Relaxed structures: Li3PdGa2Al3

In Li3PdGa2Al3, a fraction x of the Pd atoms was replaced by Ag. Every composition used one cell of 18 atoms with 2 of these sites, and the atoms and the lattice relaxed.

Li3PdGa2Al3 (P-62m), relaxed in r2SCAN (our DFT code):
{"group": "P-62m", "cell": {"a": 7.383, "c": 2.928}, "sites": [["Al", "3g", 0, 0.2868, 0.5], ["Ga", "2d", "1/3", "2/3", 0.5], ["Li", "3f", 0, 0.6259, 0], ["Pd", "1a", 0, 0, 0]]}

Li3PdGa2Al3 (P-62m), relaxed in PBEsol (our DFT code):
{"group": "P-62m", "cell": {"a": 7.372, "c": 2.906}, "sites": [["Al", "3g", 0, 0.2864, 0.5], ["Ga", "2d", "1/3", "2/3", 0.5], ["Li", "3f", 0, 0.6264, 0], ["Pd", "1a", 0, 0, 0]]}

Li3PdGa2Al3 (P-62m), relaxed in BEEF-vdW (VASP):
{"group": "P-62m", "cell": {"a": 7.45, "c": 2.947}, "sites": [["Al", "3g", 0, 0.2891, 0.5], ["Ga", "2d", "1/3", "2/3", 0.5], ["Li", "3f", 0, 0.6298, 0], ["Pd", "1a", 0, 0, 0]]}

Li3PdGa2Al3 (P-62m), relaxed in r2SCAN+rVV10 (our DFT code):
{"group": "P-62m", "cell": {"a": 7.369, "c": 2.915}, "sites": [["Al", "3g", 0, 0.2871, 0.5], ["Ga", "2d", "1/3", "2/3", 0.5], ["Li", "3f", 0, 0.626, 0], ["Pd", "1a", 0, 0, 0]]}

Li3PdGa2Al3 (P-62m), relaxed in HSE06 (our DFT code):
{"group": "P-62m", "cell": {"a": 7.402, "c": 2.934}, "sites": [["Al", "3g", 0, 0.7146, 0.5], ["Ga", "2d", "1/3", "2/3", 0.5], ["Li", "3f", 0, 0.3733, 0], ["Pd", "1a", 0, 0, 0]]}

Li6AgPdGa4Al6 (P-62m), relaxed in PBEsol (our DFT code):
{"group": "P-62m", "cell": {"a": 7.409, "c": 5.862}, "sites": [["Ag", "1a", 0, 0, 0], ["Al", "6i", 0, 0.7065, 0.2562], ["Ga", "4h", "1/3", "2/3", 0.2504], ["Li", "3f", 0, 0.3731, 0], ["Li", "3g", 0, 0.3689, 0.5], ["Pd", "1b", 0, 0, 0.5]]}

Li6AgPdGa4Al6 (P-62m), relaxed in BEEF-vdW (VASP):
{"group": "P-62m", "cell": {"a": 7.494, "c": 5.948}, "sites": [["Ag", "1a", 0, 0, 0], ["Al", "6i", 0, 0.7032, 0.257], ["Ga", "4h", "1/3", "2/3", 0.2497], ["Li", "3f", 0, 0.37, 0], ["Li", "3g", 0, 0.3682, 0.5], ["Pd", "1b", 0, 0, 0.5]]}

Li6AgPdGa4Al6 (P-62m), relaxed in r2SCAN+rVV10 (our DFT code):
{"group": "P-62m", "cell": {"a": 7.41, "c": 5.883}, "sites": [["Ag", "1a", 0, 0, 0], ["Al", "6i", 0, 0.2948, 0.2566], ["Ga", "4h", "1/3", "2/3", 0.2504], ["Li", "3f", 0, 0.6266, 0], ["Li", "3g", 0, 0.6311, 0.5], ["Pd", "1b", 0, 0, 0.5]]}

Li6AgPdGa4Al6 (P-62m), relaxed in HSE06 (our DFT code):
{"group": "P-62m", "cell": {"a": 7.456, "c": 5.905}, "sites": [["Ag", "1a", 0, 0, 0], ["Al", "6i", 0, 0.7054, 0.2571], ["Ga", "4h", "1/3", "2/3", 0.2507], ["Li", "3f", 0, 0.3726, 0], ["Li", "3g", 0, 0.3671, 0.5], ["Pd", "1b", 0, 0, 0.5]]}

Li3AgGa2Al3 (P-62m), relaxed in r2SCAN (our DFT code):
{"group": "P-62m", "cell": {"a": 7.474, "c": 2.975}, "sites": [["Ag", "1a", 0, 0, 0], ["Al", "3g", 0, 0.3029, 0.5], ["Ga", "2d", "1/3", "2/3", 0.5], ["Li", "3f", 0, 0.6317, 0]]}

Li3AgGa2Al3 (P-62m), relaxed in PBEsol (our DFT code):
{"group": "P-62m", "cell": {"a": 7.453, "c": 2.951}, "sites": [["Ag", "1a", 0, 0, 0], ["Al", "3g", 0, 0.301, 0.5], ["Ga", "2d", "1/3", "2/3", 0.5], ["Li", "3f", 0, 0.6316, 0]]}

Li3AgGa2Al3 (P-62m), relaxed in BEEF-vdW (VASP):
{"group": "P-62m", "cell": {"a": 7.544, "c": 2.998}, "sites": [["Ag", "1a", 0, 0, 0], ["Al", "3g", 0, 0.6954, 0.5], ["Ga", "2d", "1/3", "2/3", 0.5], ["Li", "3f", 0, 0.3681, 0]]}

Li3AgGa2Al3 (P-62m), relaxed in r2SCAN+rVV10 (our DFT code):
{"group": "P-62m", "cell": {"a": 7.46, "c": 2.96}, "sites": [["Ag", "1a", 0, 0, 0], ["Al", "3g", 0, 0.303, 0.5], ["Ga", "2d", "1/3", "2/3", 0.5], ["Li", "3f", 0, 0.6319, 0]]}

Li3AgGa2Al3 (P-62m), relaxed in HSE06 (our DFT code):
{"group": "P-62m", "cell": {"a": 7.513, "c": 2.975}, "sites": [["Ag", "1a", 0, 0, 0], ["Al", "3g", 0, 0.6965, 0.5], ["Ga", "2d", "1/3", "2/3", 0.5], ["Li", "3f", 0, 0.3668, 0]]}
